Relaxed point defects in BaCaSn (Pnma)

Each is one defect in a periodic cell, named by the atoms that it adds and removes. Nearby atoms may have rearranged, and its site needn't be the most stable one. Unless it was free, the lattice is the bulk crystal's, which may come from another functional.

Sn in place of one Ca atom (Ba32Ca31Sn33, charge +2), relaxed in r2SCAN+rVV10:
96
Lattice="8.8445 -10.5929 9.6075 -8.8445 -10.5929 9.6075 8.8445 -10.5929 -9.6075" pbc="T T T"
Ca 7.522 -11.942 -5.534
Ca 10.104 -14.603 -4.08
Sn 6.872 -14.571 -3.787
Sn 6.989 -9.269 -3.812
Ba 4.228 -17.222 -3.054
Ba 13.077 -17.215 -3.069
Ba 4.245 -11.971 -3.035
Ba 4.245 -6.567 -3.036
Ba 8.707 -11.902 -1.825
Ba 8.65 -17.236 -1.733
Sn 2.514 -9.267 -1.066
Sn 2.43 -19.862 -1.024
Sn 11.291 -19.861 -1.029
Sn 2.446 -14.587 -1.009
Sn 11.29 -14.554 -1.049
Sn 2.446 -3.95 -1.01
Ca 5.687 -19.863 -0.684
Ca 14.542 -19.861 -0.727
Ca 5.716 -14.58 -0.703
Ca 5.729 -9.268 -0.677
Ca 3.139 -17.252 0.692
Ca 11.981 -17.202 0.689
Ca 3.16 -11.929 0.694
Ca 3.159 -6.606 0.695
Sn 6.373 -17.224 1.043
Sn 6.418 -11.92 1.002
Ba 9.028 -14.558 1.736
Ba 0.127 -14.543 1.733
Ba 0.208 -9.268 1.707
Ba 0.128 -3.995 1.732
Ba 0.133 -19.862 1.753
Ba 9.028 -19.861 1.756
Ba 13.432 -19.86 3.013
Ba 4.644 -14.57 3.044
Ba 4.612 -9.268 3.043
Ba 4.563 -19.862 3.109
Sn 1.963 -11.939 3.744
Sn 1.962 -6.6 3.745
Sn 10.836 -22.514 3.778
Sn 1.9 -22.411 3.846
Sn 1.902 -17.313 3.848
Sn 10.836 -17.208 3.778
Ca 7.577 -22.508 4.097
Ca -1.321 -17.191 4.076
Ca 7.577 -17.215 4.096
Ca -1.285 -11.907 4.097
Ca 7.565 -11.918 4.091
Ca -1.287 -6.631 4.096
Sn 1.211 -19.86 5.43
Ca 10.128 -25.175 5.491
Ca 10.15 -19.862 5.498
Ca 10.127 -14.55 5.492
Ca 1.26 -14.527 5.529
Ca 1.286 -9.27 5.492
Sn 6.877 -25.155 5.821
Sn 6.893 -19.863 5.827
Sn -1.971 -14.562 5.821
Sn 6.876 -14.571 5.82
Sn -1.961 -9.27 5.848
Sn 6.875 -9.27 5.814
Ba 4.219 -22.467 6.535
Ba 4.22 -17.256 6.535
Ba 4.233 -11.916 6.539
Ba -4.617 -11.911 6.552
Ba 8.654 -27.811 7.847
Ba 8.672 -22.524 7.834
Ba -0.137 -17.228 7.786
Ba 8.672 -17.2 7.834
Ba 8.654 -11.913 7.846
Ba -0.194 -11.896 7.875
Sn 2.4 -19.861 8.394
Sn 2.446 -14.574 8.561
Ca 5.692 -25.151 8.877
Ca 5.748 -19.861 8.87
Ca -3.128 -14.55 8.905
Ca 5.692 -14.572 8.877
Ca 3.133 -22.526 10.271
Ca 3.134 -17.197 10.271
Ca -5.704 -11.88 10.299
Ca 3.136 -11.925 10.298
Sn 6.39 -27.803 10.618
Sn 6.38 -22.491 10.614
Sn -2.427 -17.209 10.611
Sn 6.381 -17.232 10.613
Sn 6.39 -11.918 10.617
Sn -2.47 -11.909 10.651
Ba 0.184 -14.572 11.345
Ba 0.144 -19.862 11.353
Ba 4.593 -25.147 12.646
Ba 4.591 -14.576 12.644
Ba 4.639 -19.862 12.703
Ba -4.2 -14.561 12.654
Sn 1.979 -22.494 13.342
Sn 1.979 -17.231 13.342
Ca -1.279 -17.213 13.7
Ca 1.277 -19.863 15.097

One Ba vacancy (Ba31Ca32Sn32, charge -2), relaxed in r2SCAN+rVV10:
95
Lattice="8.8445 -10.5929 9.6075 -8.8445 -10.5929 9.6075 8.8445 -10.5929 -9.6075" pbc="T T T"
Ca 7.708 -11.707 -5.732
Ca 10.134 -14.585 -4.089
Sn 6.895 -14.52 -3.821
Sn 6.867 -9.274 -3.742
Ba 4.218 -17.224 -3.051
Ba 4.281 -11.93 -3.086
Ba 4.279 -6.619 -3.086
Ba 13.102 -17.234 -2.998
Ba 8.654 -17.205 -1.753
Ba 8.656 -11.9 -1.835
Sn 2.525 -19.867 -1.166
Sn 11.293 -19.868 -0.999
Sn 2.437 -14.603 -0.986
Sn 11.263 -14.561 -1.008
Sn 2.442 -9.274 -1.018
Sn 2.438 -3.943 -0.983
Ca 5.705 -19.866 -0.723
Ca 5.693 -14.583 -0.716
Ca 5.687 -9.275 -0.696
Ca 14.611 -19.867 -0.587
Ca 3.036 -17.342 0.747
Ca 11.935 -17.205 0.722
Ca 3.138 -11.929 0.7
Ca 3.141 -6.62 0.699
Sn 6.372 -17.225 1.021
Sn 6.394 -11.925 1.015
Ba 9 -19.868 1.77
Ba 0.165 -14.557 1.779
Ba 8.998 -14.549 1.755
Ba 0.171 -9.275 1.765
Ba 0.167 -3.992 1.779
Ba 13.455 -19.865 3.036
Ba 4.594 -14.59 3.037
Ba 4.595 -19.866 3.075
Ba 4.604 -9.275 3.057
Sn 2.074 -22.599 3.848
Sn 10.785 -22.525 3.808
Sn 10.786 -17.206 3.805
Sn 2.072 -17.133 3.847
Sn 1.976 -11.907 3.781
Sn 1.977 -6.639 3.78
Ca -1.145 -17.422 3.885
Ca 7.541 -22.525 4.108
Ca 7.544 -17.208 4.112
Ca -1.284 -11.927 4.104
Ca 7.555 -11.916 4.131
Ca -1.283 -6.624 4.109
Ca 1.297 -19.865 5.342
Ca 10.106 -25.2 5.538
Ca 10.127 -19.866 5.515
Ca 1.29 -14.556 5.517
Ca 10.106 -14.533 5.541
Ca 1.298 -9.273 5.516
Sn 6.872 -25.175 5.841
Sn 6.88 -19.868 5.836
Sn -1.95 -14.629 5.779
Sn 6.875 -14.557 5.846
Sn -1.941 -9.276 5.82
Sn 6.854 -9.274 5.872
Ba 4.233 -22.522 6.59
Ba 4.233 -17.212 6.59
Ba -4.627 -11.917 6.557
Ba 4.256 -11.908 6.61
Ba -0.187 -17.244 7.774
Ba 8.669 -22.525 7.853
Ba 8.669 -17.21 7.855
Ba -0.19 -11.935 7.852
Ba 8.669 -27.925 7.997
Ba 8.67 -11.81 8.002
Sn 2.435 -19.865 8.546
Sn 2.418 -14.58 8.598
Ca 5.682 -25.141 8.895
Ca 5.694 -19.867 8.904
Ca -3.15 -14.561 8.888
Ca 5.682 -14.595 8.899
Ca 3.122 -22.507 10.31
Ca 3.123 -17.225 10.313
Ca 3.09 -11.938 10.333
Ca -5.807 -11.798 10.354
Sn 6.278 -27.73 10.607
Sn 6.388 -22.5 10.634
Sn -2.449 -17.217 10.621
Sn 6.389 -17.236 10.638
Sn 6.277 -12.006 10.61
Sn -2.471 -11.915 10.623
Ba 0.168 -19.867 11.323
Ba 0.155 -14.59 11.362
Ba -4.252 -14.55 12.639
Ba 4.612 -25.183 12.659
Ba 4.606 -19.867 12.682
Ba 4.616 -14.55 12.665
Sn 1.952 -22.515 13.36
Sn 1.952 -17.219 13.36
Ca -1.29 -17.223 13.736
Ca 1.268 -19.867 15.087
